Relaxed structures: Fd-3m HfMo2(111) on P63/mmc Mg(0001)

1 cell of HfMo2(111) on 3 of Mg(0001), with [1-10] along [1-100]; the film is strained by +2.1% and +2.1% in the plane and −2.2% along its normal. The learned potential PET-MAD placed the film on the substrate, for up to three pairs of terminations. DFT then relaxed up to 6 Å on each side of the interface, with the rest of the substrate held and the rest of the film rigid, and the same atoms of each slab alone.

The interface (6 Hf, 15 Mg and 12 Mo atoms), relaxed in r2SCAN+rVV10:
33
Lattice="0 5.4417 0 -4.7126 -2.7208 0 0 0 38.4" pbc="T T F"
Mg -3.142 -1.814 7.367
Mg -1.571 0.907 7.367
Mg 0 3.628 7.367
Mg -4.711 -0.908 9.984
Mg -3.14 1.813 9.984
Mg -1.57 4.534 9.984
Mg -3.142 -1.814 12.581
Mg -1.571 0.907 12.581
Mg 0 3.628 12.581
Mg -3.172 1.793 15.161
Mg -0.007 1.848 15.164
Mg -1.545 4.522 15.158
Mg -1.57 0.905 17.684
Mg -3.144 3.618 17.663
Mg -0.001 3.617 18.648
Mo -4.672 -1.812 20.143
Mo -2.374 2.296 20.145
Mo -2.381 -0.509 20.155
Hf -4.712 0.902 21.727
Mo -1.57 0.902 22.244
Hf -3.142 3.621 22.793
Mo -3.143 0.901 24.381
Mo -0.783 2.265 24.381
Mo -0.784 4.981 24.381
Hf -3.139 3.625 25.995
Mo -4.711 0.905 26.52
Hf -1.568 0.907 27.026
Mo -3.922 -0.453 28.613
Mo -3.924 2.262 28.616
Mo -1.561 3.627 28.617
Hf -1.563 0.907 30.158
Mo -3.135 3.627 30.637
Hf -4.708 0.908 31.059

The strained slab of Fd-3m HfMo2(111) alone (6 Hf and 12 Mo atoms), relaxed in r2SCAN+rVV10:
18
Lattice="0 5.4417 0 -4.7126 -2.7208 0 0 0 24" pbc="T T F"
Mo -2.436 -0.599 6.444
Mo -4.663 -1.738 6.587
Mo -2.318 2.339 6.587
Hf -4.708 0.91 7.998
Mo -1.572 0.899 8.553
Hf -3.142 3.621 9.111
Mo -3.146 0.901 10.691
Mo -0.782 2.268 10.693
Mo -0.784 4.979 10.691
Hf -3.141 3.622 12.319
Mo 0 3.623 12.845
Hf -1.569 0.904 13.35
Mo -3.923 -0.456 14.937
Mo -3.925 2.259 14.941
Mo -1.562 3.623 14.941
Hf -1.565 0.903 16.483
Mo -3.137 3.624 16.962
Hf -4.709 0.905 17.383

The interface (6 Hf, 15 Mg and 12 Mo atoms), relaxed in r2SCAN+rVV10:
33
Lattice="0 5.4417 0 -4.7126 -2.7208 0 0 0 38.4" pbc="T T F"
Mg -3.142 -1.814 7.573
Mg -1.571 0.907 7.573
Mg 0 3.628 7.573
Mg -4.711 -0.908 10.189
Mg -3.14 1.813 10.189
Mg -1.57 4.534 10.189
Mg -3.142 -1.814 12.786
Mg -1.571 0.907 12.786
Mg 0 3.628 12.786
Mg -3.143 1.815 15.298
Mg 0 1.814 15.318
Mg -1.572 4.533 15.501
Mg -3.33 -1.921 17.941
Mg -4.515 0.782 17.949
Mg -1.555 1.124 17.946
Hf -1.572 4.533 20.138
Mo -3.146 1.816 20.318
Hf 0 1.813 20.941
Mo -2.364 0.453 22.524
Mo -4.705 1.808 22.523
Mo -2.363 3.157 22.521
Hf -0.001 1.804 24.106
Mo -1.569 4.527 24.648
Hf -3.141 1.808 25.185
Mo -3.139 -0.915 26.77
Mo -0.785 0.446 26.771
Mo -0.783 3.166 26.769
Hf -3.139 1.809 28.344
Mo -4.71 -0.911 28.883
Hf -1.569 4.531 29.456
Mo -3.888 0.498 30.878
Mo -1.623 1.81 30.881
Mo -3.901 3.106 30.881

The strained slab of Fd-3m HfMo2(111) alone (6 Hf and 12 Mo atoms), relaxed in r2SCAN+rVV10:
18
Lattice="0 5.4417 0 -4.7126 -2.7208 0 0 0 24" pbc="T T F"
Hf -1.571 4.512 6.595
Mo -3.129 1.813 7.053
Hf -4.704 -0.915 7.529
Mo -2.347 0.438 9.031
Mo -4.711 1.803 9.031
Mo -2.348 3.166 9.035
Hf -4.707 -0.921 10.64
Mo -1.566 4.52 11.131
Hf -3.138 1.8 11.69
Mo -3.135 -0.923 13.274
Mo -0.782 0.438 13.276
Mo -0.779 3.158 13.274
Hf -3.135 1.801 14.849
Mo -4.707 -0.919 15.387
Hf -1.565 4.524 15.961
Mo -3.885 0.49 17.382
Mo -1.62 1.802 17.386
Mo -3.898 3.098 17.385

The interface (6 Hf, 15 Mg and 12 Mo atoms), relaxed in r2SCAN+rVV10:
33
Lattice="0 5.4417 0 -4.7126 -2.7208 0 0 0 38.4" pbc="T T F"
Mg -3.142 -1.814 6.85
Mg -1.571 0.907 6.85
Mg 0 3.628 6.85
Mg -4.711 -0.908 9.467
Mg -3.14 1.813 9.467
Mg -1.57 4.534 9.467
Mg -3.142 -1.814 12.064
Mg -1.571 0.907 12.064
Mg 0 3.628 12.064
Mg -1.544 -0.856 14.538
Mg -3.169 1.775 14.593
Mg -0.054 1.852 15.021
Mg -2.547 3.368 16.991
Mg -4.195 0.666 18.629
Mg -1.048 0.676 18.615
Hf -2.621 3.401 19.893
Mo -2.591 0.674 21.215
Mo -0.289 2.002 21.219
Mo -0.285 4.784 21.215
Hf -2.622 3.401 22.861
Mo -4.193 0.678 23.352
Hf -1.051 0.679 23.883
Mo -3.409 -0.685 25.483
Mo -3.409 2.036 25.484
Mo -1.052 3.396 25.483
Hf -1.049 0.678 27.071
Mo -2.621 3.399 27.621
Hf -4.193 0.678 28.128
Mo -4.176 -2.04 29.748
Mo -1.843 -0.694 29.749
Mo -1.84 2.052 29.745
Hf -4.189 0.689 31.166
Mo -1.053 0.684 31.619

The strained slab of Fd-3m HfMo2(111) alone (6 Hf and 12 Mo atoms), relaxed in r2SCAN+rVV10:
18
Lattice="0 5.4417 0 -4.7126 -2.7208 0 0 0 25.6" pbc="T T F"
Hf -2.623 3.399 6.941
Mo -2.571 0.682 8.279
Mo -0.285 2.006 8.256
Mo -0.286 4.804 8.273
Hf -2.616 3.408 9.894
Mo -4.184 0.692 10.374
Hf -1.043 0.689 10.917
Mo -3.401 -0.675 12.512
Mo -3.401 2.047 12.513
Mo -1.044 3.406 12.512
Hf -1.041 0.688 14.1
Mo -2.613 3.41 14.65
Hf -4.185 0.689 15.158
Mo -4.168 -2.029 16.777
Mo -1.835 -0.683 16.778
Mo -1.832 2.063 16.774
Hf -4.181 0.7 18.195
Mo -1.046 0.695 18.648
